Relaxed structures from a DFT study of a vacancy of O at the 180° domain wall on (100) in tetragonal PbTiO3

They can include metastable forms and reference structures, such as a clean host or a free molecule. Learned potentials proposed many of the starting structures, and made any amorphous part.

The defect with the wall at one place (O107Pb36Ti36, charge +2), relaxed in r2SCAN+rVV10:
179
Lattice="8.2658 0 0 0 7.8106 0 0.0004 0.0001 35.1343" pbc="T T T"
O 2.1 1.891 0
O 6.233 1.89 0
O 2.099 5.796 0
O 6.234 5.796 0
Pb 4.066 0.16 0.061
Pb 8.2 0.161 0.061
Pb 4.066 4.066 0.061
Pb 8.201 4.066 0.06
O 0.107 1.938 1.912
O 4.24 1.937 1.912
O 2.189 3.894 1.948
O 6.32 3.894 1.949
O 0.107 5.842 1.914
O 4.24 5.843 1.912
O 2.188 7.799 1.948
O 6.322 7.799 1.949
Ti 1.914 2.007 1.96
Ti 6.046 2.007 1.96
Ti 1.914 5.912 1.961
Ti 6.047 5.912 1.961
Pb 3.79 0.029 3.934
Pb 7.923 0.03 3.934
O 2.204 1.94 3.902
O 6.337 1.94 3.903
Pb 3.789 3.937 3.934
Pb 7.923 3.937 3.934
O 2.205 5.846 3.903
O 6.335 5.845 3.904
O 0.104 1.948 5.85
O 0.103 5.853 5.849
O 4.238 1.948 5.851
Ti 1.876 1.958 5.86
Ti 6.01 1.958 5.86
O 2.199 3.902 5.852
O 6.333 3.902 5.854
Ti 1.875 5.863 5.865
O 4.239 5.853 5.854
Ti 6.01 5.863 5.863
O 2.199 7.807 5.852
O 6.333 7.807 5.855
Pb 3.779 0 7.812
Pb 7.913 0.002 7.813
O 2.19 1.948 7.807
O 6.328 1.948 7.809
Pb 3.779 3.907 7.812
Pb 7.913 3.905 7.813
O 2.186 5.853 7.811
O 6.328 5.853 7.813
O 0.099 1.948 9.762
Ti 1.869 1.949 9.752
O 4.231 1.948 9.754
Ti 6 1.95 9.755
O 2.193 3.901 9.765
O 6.323 3.902 9.766
O 0.097 5.853 9.786
Ti 1.872 5.855 9.767
O 4.23 5.853 9.758
Ti 6.001 5.855 9.76
O 2.193 7.806 9.765
O 6.323 7.805 9.766
O 2.194 1.947 11.71
O 6.313 1.947 11.717
Pb 3.778 3.92 11.691
Pb 7.911 3.92 11.69
O 2.216 5.852 11.716
O 6.303 5.852 11.73
Pb 3.777 7.787 11.69
Pb 7.91 7.788 11.69
Ti 1.859 1.947 13.624
Ti 6.021 1.948 13.638
O 0.095 5.851 13.63
O 0.086 1.946 13.665
O 4.235 1.946 13.703
O 2.195 3.895 13.66
O 6.332 3.898 13.688
Ti 1.858 5.853 13.689
O 4.253 5.851 13.729
Ti 6.022 5.853 13.685
O 2.195 7.808 13.66
O 6.332 7.805 13.688
Pb 3.774 0.095 15.53
Pb 3.769 3.807 15.533
Pb 7.922 0.054 15.58
O 2.199 1.944 15.596
O 6.357 1.944 15.605
Pb 7.921 3.842 15.578
O 2.091 5.848 15.635
O 6.426 5.849 15.674
O 4.247 1.944 17.542
O 2.089 3.928 17.529
O 6.368 3.941 17.537
O 2.085 7.768 17.53
O 6.371 7.757 17.537
O 0.082 1.946 17.551
Ti 1.846 1.954 17.584
Ti 6.021 1.953 17.579
Ti 2.292 5.86 17.594
O 4.139 5.853 17.584
Ti 5.943 5.856 17.575
O 2.014 5.842 19.45
O 6.413 5.846 19.41
O 2.163 1.94 19.497
O 6.312 1.941 19.483
Pb 7.912 0.049 19.604
Pb 7.912 3.861 19.607
Pb 3.796 0.105 19.694
Pb 3.786 3.809 19.693
O 0.008 1.937 21.439
O 4.175 1.941 21.405
O 2.086 3.888 21.422
O 6.222 3.892 21.388
O 4.183 5.84 21.356
O 2.089 7.801 21.421
O 6.216 7.798 21.385
Ti 1.823 1.959 21.529
Ti 6.017 1.963 21.525
O 0.021 5.846 21.484
Ti 1.822 5.867 21.486
Ti 5.994 5.868 21.493
O 1.917 1.931 23.411
O 6.051 1.929 23.402
O 1.945 5.833 23.405
O 6.024 5.839 23.385
Pb 4.208 0.028 23.547
Pb 0.082 3.961 23.549
Pb 4.203 3.955 23.54
Pb 0.078 0.014 23.557
O 3.953 1.942 25.313
O 8.084 1.942 25.321
O 1.868 3.897 25.336
O 5.997 3.898 25.323
O 3.962 5.848 25.32
O 8.08 5.85 25.294
O 1.867 7.8 25.334
O 5.996 7.801 25.324
Ti 2.156 1.965 25.406
Ti 6.288 1.966 25.408
Ti 2.161 5.87 25.396
Ti 6.276 5.869 25.405
O 1.874 1.941 27.308
O 6.005 1.943 27.306
O 1.869 5.847 27.305
O 6.014 5.847 27.301
Pb 0.283 0.007 27.414
Pb 4.412 0.011 27.418
Pb 0.284 3.915 27.414
Pb 4.411 3.911 27.418
O 1.891 3.897 29.245
O 6.023 3.898 29.245
O 1.891 7.802 29.246
O 6.023 7.802 29.244
O 3.984 1.943 29.257
O 8.118 1.943 29.259
Ti 2.208 1.956 29.316
Ti 6.343 1.957 29.317
O 3.985 5.848 29.252
O 8.117 5.848 29.261
Ti 2.209 5.862 29.312
Ti 6.342 5.862 29.317
O 1.912 1.933 31.218
O 6.045 1.933 31.217
O 1.914 5.838 31.216
O 6.044 5.839 31.216
Pb 0.313 0.029 31.302
Pb 4.445 0.031 31.304
Pb 0.313 3.937 31.302
Pb 4.444 3.936 31.305
O 4.031 1.927 33.191
O 8.164 1.927 33.192
Ti 2.218 1.999 33.217
Ti 6.351 2 33.217
O 1.967 3.887 33.152
O 6.1 3.887 33.151
O 4.031 5.832 33.192
O 8.164 5.833 33.19
Ti 2.218 5.905 33.217
Ti 6.351 5.905 33.218
O 1.968 7.792 33.152
O 6.1 7.792 33.151
